Relaxed structures: P-6m2 WN(0001) on Pca21 ZrO2(210)

8 cells of WN(0001) on 1 of ZrO2(210), with [10-10] along [001]; the film is strained by +3.2% and +0.3% in the plane and −1.2% along its normal. The learned potential PET-MAD placed the film on the substrate, for up to three pairs of terminations. DFT then relaxed up to 6 Å on each side of the interface, with the rest of the substrate held and the rest of the film rigid, and the same atoms of each slab alone.

The strained slab of P-6m2 WN(0001) alone (32 N and 32 W atoms), relaxed in r2SCAN+rVV10:
64
Lattice="5.0854 0 0 0 11.4182 0 0 0 23.04" pbc="T T F"
W 3.635 0.355 6.721
W 1.092 1.782 6.721
W 3.635 3.209 6.721
W 1.092 4.637 6.721
W 3.635 6.064 6.721
W 1.092 7.491 6.721
W 3.635 8.918 6.721
W 1.092 10.346 6.721
N 0.191 0.355 8.103
N 2.734 1.782 8.104
N 0.191 3.21 8.104
N 2.734 4.637 8.104
N 0.191 6.064 8.104
N 2.734 7.491 8.104
N 0.191 8.919 8.104
N 2.734 10.346 8.104
W 3.601 0.355 9.487
W 1.058 1.782 9.487
W 3.601 3.209 9.487
W 1.058 4.637 9.487
W 3.601 6.064 9.487
W 1.058 7.491 9.487
W 3.601 8.918 9.487
W 1.058 10.346 9.487
N 0.223 0.355 10.93
N 2.765 1.782 10.93
N 0.223 3.21 10.93
N 2.765 4.637 10.93
N 0.223 6.064 10.93
N 2.765 7.491 10.93
N 0.223 8.919 10.93
N 2.765 10.346 10.93
W 3.636 0.355 12.333
W 1.093 1.782 12.333
W 3.636 3.209 12.333
W 1.093 4.637 12.333
W 3.636 6.064 12.333
W 1.093 7.491 12.333
W 3.636 8.919 12.333
W 1.093 10.346 12.333
N 0.229 0.355 13.675
N 2.772 1.782 13.675
N 0.229 3.209 13.675
N 2.772 4.637 13.675
N 0.229 6.064 13.675
N 2.772 7.491 13.675
N 0.229 8.918 13.675
N 2.772 10.346 13.675
W 3.588 0.357 15.227
W 1.046 1.784 15.227
W 3.588 3.212 15.227
W 1.046 4.639 15.227
W 3.588 6.066 15.227
W 1.046 7.494 15.227
W 3.588 8.921 15.227
W 1.046 10.348 15.227
N 0.17 0.36 16.329
N 2.712 1.788 16.329
N 0.17 3.215 16.329
N 2.712 4.642 16.329
N 0.17 6.069 16.329
N 2.712 7.497 16.329
N 0.17 8.924 16.329
N 2.712 10.351 16.329

The interface (32 N, 64 O, 32 W and 32 Zr atoms), relaxed in r2SCAN+rVV10:
160
Lattice="5.0854 0 0 0 11.4182 0 0 0 43.2" pbc="T T F"
O 1.183 0.812 6.756
O 0.908 6.383 6.773
Zr 0.156 10.696 7.426
Zr 2.077 5.038 7.59
O 1.365 9.082 7.563
O 0.933 3.413 7.743
O 3.963 8.962 7.741
O 3.45 3.358 7.837
O 3.495 0.03 8.148
Zr 2.285 1.734 8.191
Zr 0.126 7.461 8.296
O 3.485 6.183 8.483
Zr 2.652 9.583 9.168
O 0.963 10.987 9.245
O 0.988 5.552 9.3
Zr 4.877 3.674 9.441
O 1.147 2.076 9.88
O 1.335 8.084 9.994
O 3.71 1.989 10.095
O 3.888 8.02 10.192
O 3.226 4.455 10.504
Zr 2.62 6.39 10.532
Zr 5.037 0.492 10.837
O 3.323 10.703 10.805
O 0.657 3.892 11.531
Zr 2.471 2.771 11.606
Zr 0.025 8.291 11.873
O 0.736 10.186 11.877
O 1.272 6.563 12.185
O 3.814 6.478 12.349
O 1.272 1.2 12.365
O 3.814 1.115 12.529
O 3.252 8.909 12.812
Zr 2.551 10.823 12.838
O 3.252 3.834 13.142
Zr 0.008 4.964 13.126
Zr 2.551 7.206 13.927
O 0.709 8.336 13.911
Zr 0.008 1.347 14.215
O 0.709 3.261 14.241
O 1.272 11.055 14.524
O 1.272 5.692 14.704
O 3.814 10.97 14.687
O 3.814 5.607 14.867
O 3.252 1.983 15.15
Zr 2.551 3.897 15.176
O 3.252 8.326 15.48
Zr 0.008 9.456 15.464
O 0.709 1.41 16.249
Zr 2.551 0.28 16.265
Zr 0.008 5.839 16.553
O 0.709 7.753 16.579
O 1.272 4.129 16.862
O 3.814 4.044 17.025
O 1.272 10.184 17.042
O 3.814 10.099 17.205
O 3.252 6.475 17.488
Zr 2.551 8.389 17.514
O 3.252 1.4 17.818
Zr 0.008 2.53 17.802
Zr 2.551 4.772 18.603
O 0.709 5.902 18.587
O 0.709 0.827 18.917
Zr 0.008 10.331 18.891
O 1.272 8.621 19.2
O 1.272 3.258 19.38
O 3.814 8.536 19.364
O 3.822 3.161 19.541
O 3.258 10.961 19.82
Zr 2.552 1.456 19.866
Zr 5.058 6.988 20.132
O 3.217 5.878 20.164
Zr 2.521 9.247 20.915
O 0.762 10.421 20.935
Zr 0.001 3.389 21.226
O 0.663 5.295 21.278
O 1.298 1.744 21.549
O 3.854 1.579 21.693
O 1.232 7.725 21.662
O 3.757 7.64 21.87
O 3.252 4.025 22.134
Zr 2.47 5.938 22.262
Zr 0.066 0.13 22.536
O 3.418 10.251 22.465
Zr 2.623 2.287 23.328
O 0.76 3.501 23.357
Zr 4.984 7.876 23.492
O 0.899 9.696 23.636
O 3.776 6.084 23.919
O 1.166 6.3 23.94
O 1.388 0.756 23.965
O 3.863 0.68 24.169
Zr 2.641 10.455 24.378
O 3.353 3.495 24.732
Zr 4.953 4.666 24.674
O 3.624 8.748 24.7
N 0.13 0.519 26.831
N 2.675 1.959 26.835
N 0.133 3.418 26.789
N 0.115 6.185 26.79
N 2.668 7.652 26.841
N 0.13 9.078 26.836
N 2.665 10.514 26.774
N 2.662 4.807 26.854
W 1.785 0.533 27.925
W 4.337 1.955 27.917
W 1.788 6.235 27.929
W 4.332 7.654 27.934
W 1.79 9.076 27.948
W 4.343 10.508 27.935
W 1.8 3.375 27.96
W 4.311 4.802 27.994
N 0.083 0.523 29.449
N 0.081 3.367 29.434
N 0.082 6.234 29.435
N 2.63 10.516 29.414
N 2.629 1.944 29.455
N 2.611 4.806 29.46
N 2.625 7.658 29.458
N 0.084 9.082 29.45
W 1.783 0.518 30.814
W 4.322 1.946 30.815
W 1.779 3.371 30.823
W 4.324 4.801 30.824
W 1.775 6.232 30.824
W 4.323 7.656 30.818
W 1.786 9.087 30.816
W 4.322 10.511 30.814
N 0.109 0.52 32.214
N 2.651 1.947 32.214
N 0.109 3.374 32.214
N 2.651 4.801 32.214
N 0.109 6.229 32.214
N 2.651 7.656 32.214
N 0.109 9.083 32.214
N 2.651 10.511 32.214
W 1.793 0.522 33.666
W 4.335 1.949 33.666
W 1.793 3.376 33.666
W 4.335 4.803 33.666
W 1.793 6.231 33.666
W 4.335 7.658 33.666
W 1.793 9.085 33.666
W 4.335 10.512 33.666
N 0.11 0.522 35.011
N 2.653 1.949 35.011
N 0.11 3.376 35.011
N 2.653 4.803 35.011
N 0.11 6.231 35.011
N 2.653 7.658 35.011
N 0.11 9.085 35.011
N 2.653 10.513 35.011
W 1.784 0.526 36.433
W 4.326 1.953 36.433
W 1.784 3.38 36.433
W 4.326 4.808 36.433
W 1.784 6.235 36.433
W 4.326 7.662 36.433
W 1.784 9.089 36.433
W 4.326 10.517 36.433

The strained slab of P-6m2 WN(0001) alone (32 N and 32 W atoms), relaxed in r2SCAN+rVV10:
64
Lattice="5.0854 0 0 0 11.4182 0 0 0 23.04" pbc="T T F"
N 0.088 0.479 6.725
N 2.631 1.906 6.725
N 0.088 3.333 6.725
N 2.631 4.761 6.725
N 0.088 6.188 6.725
N 2.631 7.615 6.725
N 0.088 9.043 6.725
N 2.631 10.47 6.725
W 1.746 0.479 7.815
W 4.288 1.906 7.815
W 1.746 3.334 7.815
W 4.288 4.761 7.815
W 1.746 6.188 7.815
W 4.288 7.615 7.815
W 1.746 9.043 7.816
W 4.288 10.47 7.815
N 0.03 0.479 9.349
N 2.573 1.906 9.349
N 0.03 3.333 9.349
N 2.573 4.761 9.349
N 0.03 6.188 9.349
N 2.573 7.615 9.349
N 0.03 9.043 9.349
N 2.573 10.47 9.349
W 1.726 0.479 10.709
W 4.269 1.906 10.709
W 1.726 3.333 10.709
W 4.269 4.761 10.709
W 1.726 6.188 10.709
W 4.269 7.615 10.709
W 1.726 9.042 10.709
W 4.269 10.47 10.709
N 0.052 0.478 12.107
N 2.595 1.906 12.107
N 0.052 3.333 12.107
N 2.595 4.76 12.107
N 0.052 6.188 12.107
N 2.595 7.615 12.107
N 0.052 9.042 12.107
N 2.595 10.469 12.107
W 1.736 0.48 13.558
W 4.279 1.908 13.558
W 1.736 3.335 13.558
W 4.279 4.762 13.558
W 1.736 6.189 13.558
W 4.279 7.617 13.558
W 1.736 9.044 13.558
W 4.279 10.471 13.558
N 0.054 0.48 14.903
N 2.597 1.908 14.903
N 0.054 3.335 14.903
N 2.597 4.762 14.903
N 0.054 6.19 14.903
N 2.597 7.617 14.903
N 0.054 9.044 14.903
N 2.597 10.471 14.903
W 1.727 0.485 16.325
W 4.27 1.912 16.325
W 1.727 3.339 16.325
W 4.27 4.766 16.325
W 1.727 6.194 16.325
W 4.27 7.621 16.325
W 1.727 9.048 16.325
W 4.27 10.475 16.325
